Relaxed structures: Fm-3m PbSe(100) on Fm-3m ZrO2(111)

3 cells of PbSe(100) on 5 of ZrO2(111), with [001] along [1-21]; the film is strained by +1.3% and −2.6% in the plane and +0.4% along its normal. The learned potential PET-MAD placed the film on the substrate, for up to three pairs of terminations. DFT then relaxed up to 6 Å on each side of the interface, with the rest of the substrate held and the rest of the film rigid, and the same atoms of each slab alone.

The interface (70 O, 24 Pb, 24 Se and 35 Zr atoms), relaxed in r2SCAN+rVV10:
153
Lattice="0 6.2226 0 -8.9815 -3.1113 0 0 0 57.6" pbc="T T F"
O -8.979 -1.037 7.108
O -5.386 -1.037 7.108
O -7.182 2.074 7.108
O -3.59 2.074 7.108
O -1.793 5.186 7.108
Zr -7.187 -0.008 7.902
Zr -3.594 -0.008 7.902
Zr -5.391 3.103 7.902
Zr -1.798 3.103 7.902
Zr -0.002 6.214 7.902
O -7.183 -2.076 8.642
O -8.979 1.035 8.642
O -5.387 1.035 8.642
O -1.794 1.035 8.642
O -3.591 4.146 8.642
O -7.184 -0.002 10.05
O -3.592 -0.002 10.05
O -5.388 3.109 10.05
O -1.796 3.109 10.05
O 0.001 6.22 10.05
Zr -7.19 -2.076 10.796
Zr -5.393 1.035 10.796
Zr -1.801 1.035 10.796
Zr -3.597 4.146 10.796
Zr -0.004 4.146 10.796
O -5.388 -1.039 11.525
O -7.184 2.072 11.525
O -3.592 2.072 11.525
O 0.001 2.073 11.525
O -1.796 5.184 11.525
O -7.185 -2.074 12.995
O -5.389 1.037 12.995
O -1.796 1.037 12.995
O -3.593 4.148 12.995
O 0 4.148 12.995
Zr -5.389 -1.037 13.728
Zr -7.185 2.074 13.728
Zr -3.593 2.074 13.728
Zr 0 2.074 13.728
Zr -1.796 5.186 13.728
O -7.185 0 14.461
O -3.593 0 14.461
O 0 0 14.461
O -5.389 3.111 14.461
O -1.796 3.111 14.461
O -5.389 -1.037 15.928
O -7.185 2.074 15.928
O -3.593 2.074 15.928
O 0 2.074 15.928
O -1.796 5.186 15.928
Zr -7.185 0 16.661
Zr -3.593 0 16.661
Zr 0 0 16.661
Zr -5.389 3.111 16.661
Zr -1.796 3.111 16.661
O -7.185 -2.074 17.395
O -5.389 1.037 17.395
O -1.796 1.037 17.395
O -3.593 4.148 17.395
O 0 4.148 17.395
O -7.185 0 18.861
O -3.593 0 18.861
O 0 0 18.861
O -5.389 3.111 18.861
O -1.796 3.111 18.861
Zr -7.185 -2.074 19.595
Zr -5.389 1.037 19.595
Zr -1.796 1.037 19.595
Zr -3.593 4.148 19.595
Zr 0 4.148 19.595
O -5.389 -1.037 20.328
O -7.185 2.074 20.328
O -3.593 2.074 20.328
O 0 2.074 20.328
O -1.796 5.186 20.328
O -7.156 -2.111 21.822
O -5.418 1.001 21.824
O -1.797 0.964 21.755
O -8.934 1.118 21.807
O -3.641 4.227 21.808
Zr -5.39 -1.032 22.51
Zr -7.186 2.079 22.511
Zr -1.795 5.163 22.542
Zr -3.521 2.084 22.55
Zr -0.072 2.083 22.55
O -1.795 3.101 22.973
O -7.262 -0.055 23.29
O -5.316 3.056 23.292
O -3.536 0.074 23.353
O -0.056 0.076 23.353
O -5.375 -1.019 24.634
O -7.207 2.086 24.637
O -1.792 4.984 24.749
O -3.394 2.181 24.798
O -0.196 2.18 24.803
Zr -7.213 0.009 25.348
Zr -3.622 0.012 25.448
Zr -5.364 3.122 25.35
Zr -8.954 -3.101 25.453
Zr -1.799 3.187 25.851
O -7.191 -2.025 26.084
O -5.378 1.092 26.082
O -8.843 1.114 26.347
O -3.734 4.231 26.335
O -1.799 0.794 26.396
Se -1.824 3.211 28.737
Pb -1.823 0.282 28.914
Se -4.798 0.122 29.035
Pb -7.828 0.385 28.968
Se -7.843 3.246 29.037
Pb -4.806 3.49 28.968
Se -7.84 0.179 31.925
Pb -4.812 0.196 31.937
Pb -7.825 3.313 31.941
Se -4.798 3.28 31.914
Se -1.828 0.197 32.025
Pb -1.826 3.296 32.052
Pb -7.819 0.171 35.083
Se -4.825 0.171 35.083
Pb -1.831 0.171 35.083
Se -7.819 3.282 35.083
Pb -4.825 3.282 35.083
Se -1.831 3.282 35.083
Se -7.819 0.171 38.168
Pb -4.825 0.171 38.168
Se -1.831 0.171 38.168
Pb -7.819 3.282 38.168
Se -4.825 3.282 38.168
Pb -1.831 3.282 38.168
Pb -7.819 0.171 41.254
Se -4.825 0.171 41.254
Pb -1.831 0.171 41.254
Se -7.819 3.282 41.254
Pb -4.825 3.282 41.254
Se -1.831 3.282 41.254
Se -7.819 0.171 44.34
Pb -4.825 0.171 44.34
Se -1.831 0.171 44.34
Pb -7.819 3.282 44.34
Se -4.825 3.282 44.34
Pb -1.831 3.282 44.34
Se -4.819 0.156 47.529
Se -7.813 3.267 47.529
Se -1.826 3.267 47.529
Pb -7.815 0.164 47.556
Pb -1.827 0.164 47.556
Pb -4.821 3.276 47.556
Pb -4.826 0.175 50.418
Pb -7.82 3.286 50.418
Pb -1.832 3.286 50.418
Se -7.815 0.161 50.454
Se -1.827 0.161 50.454
Se -4.821 3.272 50.454

The strained slab of Fm-3m PbSe(100) alone (24 Pb and 24 Se atoms), relaxed in r2SCAN+rVV10:
48
Lattice="0 6.2226 0 -8.9815 -3.1113 0 0 0 34.56" pbc="T T F"
Se -4.854 0.135 6.536
Se -7.847 3.246 6.537
Se -1.859 3.245 6.536
Pb -7.839 0.259 6.589
Pb -1.852 0.259 6.59
Pb -4.845 3.368 6.589
Se -7.846 0.168 9.492
Pb -4.851 0.192 9.472
Se -1.858 0.167 9.493
Pb -7.845 3.303 9.472
Se -4.852 3.28 9.492
Pb -1.858 3.302 9.471
Pb -7.846 0.192 12.651
Se -4.853 0.192 12.651
Pb -1.859 0.192 12.651
Se -7.846 3.303 12.651
Pb -4.853 3.303 12.651
Se -1.859 3.303 12.651
Se -7.846 0.192 15.736
Pb -4.853 0.192 15.736
Se -1.859 0.192 15.736
Pb -7.846 3.303 15.736
Se -4.853 3.303 15.736
Pb -1.859 3.303 15.736
Pb -7.846 0.192 18.822
Se -4.853 0.192 18.822
Pb -1.859 0.192 18.822
Se -7.846 3.303 18.822
Pb -4.853 3.303 18.822
Se -1.859 3.303 18.822
Se -7.846 0.192 21.908
Pb -4.853 0.192 21.908
Se -1.859 0.192 21.908
Pb -7.846 3.303 21.908
Se -4.853 3.303 21.908
Pb -1.859 3.303 21.908
Pb -7.842 0.185 25.124
Se -4.847 0.177 25.098
Pb -1.855 0.185 25.124
Se -7.841 3.288 25.098
Pb -4.848 3.297 25.124
Se -1.853 3.288 25.098
Se -7.842 0.182 28.022
Pb -4.854 0.196 27.986
Se -1.855 0.182 28.022
Pb -7.847 3.307 27.986
Se -4.848 3.293 28.022
Pb -1.86 3.307 27.986
